Relaxed structures: Fd-3m TiW(111) [bcc (111)] on P-3m1 CaMg2Sb2(0001)

7 cells of TiW(111) on 7 of CaMg2Sb2(0001), with [1-32] along [5-4-10]; the film is strained by +3.8% and +3.8% in the plane and −3.8% along its normal. The learned potential PET-MAD placed the film on the substrate, for up to three pairs of terminations. DFT then relaxed up to 6 Å on each side of the interface, with the rest of the substrate held and the rest of the film rigid, and the same atoms of each slab alone.

The strained slab of Fd-3m TiW(111) [bcc (111)] alone (56 Ti and 56 W atoms), relaxed in r2SCAN+rVV10:
112
Lattice="-2.3259 12.0857 0 -9.3036 -8.0572 0 0 0 25.92" pbc="T T F"
W -8.317 -5.2 6.586
W -7.653 -0.596 6.585
W -3.333 1.13 6.587
W -6.988 4.008 6.588
W -2.669 5.734 6.586
W -6.324 8.612 6.587
W -2.004 10.338 6.587
W -6.648 -3.09 7.289
W -2.329 -1.363 7.289
W -10.303 -0.212 7.289
W -5.984 1.514 7.289
W -1.665 3.241 7.289
W -9.639 4.392 7.289
W -5.319 6.119 7.289
Ti -9.303 -2.705 7.925
Ti -4.982 -0.978 7.925
Ti -0.664 0.749 7.925
Ti -8.637 1.902 7.925
Ti -4.32 3.625 7.925
Ti -7.972 6.502 7.925
Ti -3.654 8.231 7.925
Ti -8.312 -5.199 8.96
Ti -7.647 -0.595 8.959
Ti -3.328 1.131 8.961
Ti -6.983 4.009 8.962
Ti -2.663 5.735 8.959
Ti -6.318 8.613 8.96
Ti -1.998 10.339 8.96
W -6.655 -3.091 9.836
W -2.335 -1.364 9.836
W -10.31 -0.213 9.836
W -5.99 1.513 9.836
W -1.671 3.24 9.836
W -9.645 4.391 9.836
W -5.325 6.118 9.836
W -9.315 -2.706 10.675
W -4.995 -0.979 10.675
W -0.675 0.747 10.675
W -8.65 1.898 10.675
W -4.33 3.625 10.675
W -7.985 6.502 10.675
W -3.666 8.229 10.675
Ti -8.32 -5.202 11.57
Ti -7.656 -0.598 11.57
Ti -3.336 1.128 11.57
Ti -6.991 4.006 11.57
Ti -2.671 5.733 11.57
Ti -6.327 8.61 11.57
Ti -2.007 10.337 11.57
Ti -6.659 -3.092 12.461
Ti -2.34 -1.365 12.461
Ti -10.314 -0.214 12.461
Ti -5.995 1.512 12.461
Ti -1.675 3.239 12.461
Ti -9.65 4.39 12.461
Ti -5.33 6.116 12.461
W -9.316 -2.708 13.336
W -4.996 -0.982 13.336
W -0.677 0.745 13.336
W -8.651 1.896 13.336
W -4.332 3.622 13.336
W -7.987 6.5 13.336
W -3.667 8.227 13.336
W -8.319 -5.202 14.216
W -7.655 -0.598 14.216
W -3.335 1.128 14.216
W -6.99 4.006 14.216
W -2.671 5.733 14.216
W -6.326 8.61 14.216
W -2.006 10.337 14.216
Ti -6.659 -3.091 15.098
Ti -2.34 -1.364 15.098
Ti -10.314 -0.213 15.098
Ti -5.995 1.513 15.098
Ti -1.675 3.24 15.098
Ti -9.65 4.391 15.098
Ti -5.33 6.118 15.098
Ti -9.316 -2.705 15.953
Ti -4.996 -0.979 15.953
Ti -0.677 0.748 15.953
Ti -8.651 1.899 15.953
Ti -4.332 3.625 15.953
Ti -7.987 6.503 15.953
Ti -3.667 8.229 15.953
W -8.32 -5.198 16.881
W -7.655 -0.594 16.881
W -3.336 1.132 16.881
W -6.991 4.01 16.881
W -2.671 5.736 16.881
W -6.326 8.614 16.881
W -2.007 10.34 16.881
W -6.659 -3.085 17.801
W -2.339 -1.359 17.801
W -10.314 -0.208 17.801
W -5.994 1.519 17.801
W -1.675 3.245 17.801
W -9.649 4.396 17.801
W -5.33 6.123 17.801
Ti -9.32 -2.7 18.492
Ti -5 -0.973 18.492
Ti -0.681 0.753 18.492
Ti -8.655 1.905 18.492
Ti -4.336 3.631 18.492
Ti -7.991 6.509 18.492
Ti -3.671 8.235 18.492
Ti -8.325 -5.195 19.374
Ti -4.005 -3.469 19.374
Ti -7.66 -0.591 19.374
Ti -3.341 1.135 19.374
Ti -6.996 4.013 19.374
Ti -2.676 5.739 19.374
Ti -2.012 10.344 19.374
